Relaxed structures: Im-3m Li(100) on Fd-3m HfW2(100)

5 cells of Li(100) on 2 of HfW2(100), with [012] along [001]; the film is strained by −2.7% and −2.7% in the plane and +5.5% along its normal. The learned potential PET-MAD placed the film on the substrate, for up to three pairs of terminations. DFT then relaxed up to 6 Å on each side of the interface, with the rest of the substrate held and the rest of the film rigid, and the same atoms of each slab alone.

The strained slab of Im-3m Li(100) alone (Li35), relaxed in r2SCAN+rVV10:
35
Lattice="5.3444 5.3444 0 -5.3444 5.3444 0 0 0 24" pbc="T T F"
Li 0.66 1.358 6.256
Li 1.727 4.565 6.259
Li -1.479 5.632 6.261
Li 2.796 7.772 6.259
Li -0.412 8.838 6.257
Li -0.41 3.493 8.317
Li -3.62 4.564 8.317
Li 3.866 5.632 8.316
Li 0.658 6.702 8.316
Li -2.55 7.771 8.317
Li 0.657 1.355 10.229
Li 1.726 4.563 10.227
Li -1.481 5.631 10.226
Li 2.794 7.769 10.227
Li -0.413 8.837 10.228
Li -0.413 3.492 11.979
Li -3.62 4.561 11.979
Li 3.863 5.63 11.979
Li 0.656 6.699 11.979
Li -2.551 7.768 11.979
Li 0.655 1.356 13.758
Li 1.724 4.563 13.758
Li -1.483 5.632 13.758
Li 2.793 7.77 13.758
Li -0.414 8.838 13.758
Li -0.413 3.498 15.555
Li -3.619 4.566 15.555
Li 3.863 5.635 15.555
Li 0.656 6.704 15.555
Li -2.55 7.773 15.555
Li 0.656 1.359 17.489
Li 1.725 4.566 17.489
Li -1.482 5.635 17.489
Li 2.794 7.773 17.489
Li -0.413 8.842 17.489

The interface (Hf14Li35W28), relaxed in r2SCAN+rVV10:
77
Lattice="5.3444 5.3444 0 -5.3444 5.3444 0 0 0 38.4" pbc="T T F"
W -2.668 4.111 7.227
W 2.676 4.111 7.227
W -2.667 6.581 7.229
W 2.678 6.581 7.229
Hf -5.339 5.346 8.076
Hf 0.005 5.346 8.076
W -1.326 2.672 8.951
W 1.336 2.676 8.95
W -1.326 8.017 8.951
W 1.336 8.021 8.95
Hf -2.668 5.344 9.898
Hf 2.676 5.344 9.898
W 0.002 1.333 10.851
W 0.003 4.009 10.853
W 0.002 6.678 10.851
W 0.002 9.354 10.853
Hf -2.672 2.673 11.784
Hf 2.672 2.673 11.784
W -4.008 5.344 12.752
W -1.336 5.344 12.752
W 1.336 5.344 12.752
W 4.008 5.344 12.752
Hf 0 2.672 13.697
Hf 0 8.017 13.697
W -2.671 4.008 14.652
W 2.67 4.009 14.652
W -2.674 6.681 14.652
W 2.674 6.68 14.652
Hf 0.001 5.346 15.601
Hf 5.343 5.344 15.601
W -1.342 8.018 16.541
W 1.342 8.017 16.541
W -1.318 2.672 16.567
W 1.317 2.673 16.567
Hf -2.672 5.345 17.423
Hf 2.672 5.345 17.443
W 0.001 1.224 18.465
W -0.003 4.12 18.466
W 0.008 6.716 18.462
W -0.009 9.317 18.462
Hf -2.587 2.67 19.212
Hf 2.584 2.675 19.211
Li -3.882 5.153 20.383
Li -1.454 5.543 20.387
Li 4.003 5.262 20.538
Li 1.34 5.426 20.538
Li -0.005 2.673 20.965
Li 0 8.019 21.326
Li 2.262 3.558 22.436
Li 3.069 7.117 22.442
Li -1.199 4.585 22.703
Li -4.188 6.086 22.701
Li 4.264 4.83 24.094
Li 1.048 5.845 24.084
Li -3.425 3.683 24.211
Li -1.952 6.992 24.206
Li -0.013 2.668 24.424
Li 2.122 3.736 25.974
Li -1.085 4.805 25.974
Li -4.292 5.874 25.974
Li 3.19 6.942 25.974
Li -0.016 8.011 25.974
Li -0.017 2.669 27.753
Li -3.224 3.738 27.753
Li 4.259 4.807 27.753
Li 1.052 5.876 27.753
Li -2.155 6.944 27.753
Li 2.122 3.741 29.549
Li -1.085 4.81 29.549
Li -4.291 5.879 29.549
Li 3.191 6.948 29.549
Li -0.016 8.017 29.549
Li -0.016 2.672 31.484
Li -3.223 3.741 31.484
Li 4.259 4.81 31.484
Li 1.053 5.879 31.484
Li -2.154 6.948 31.484
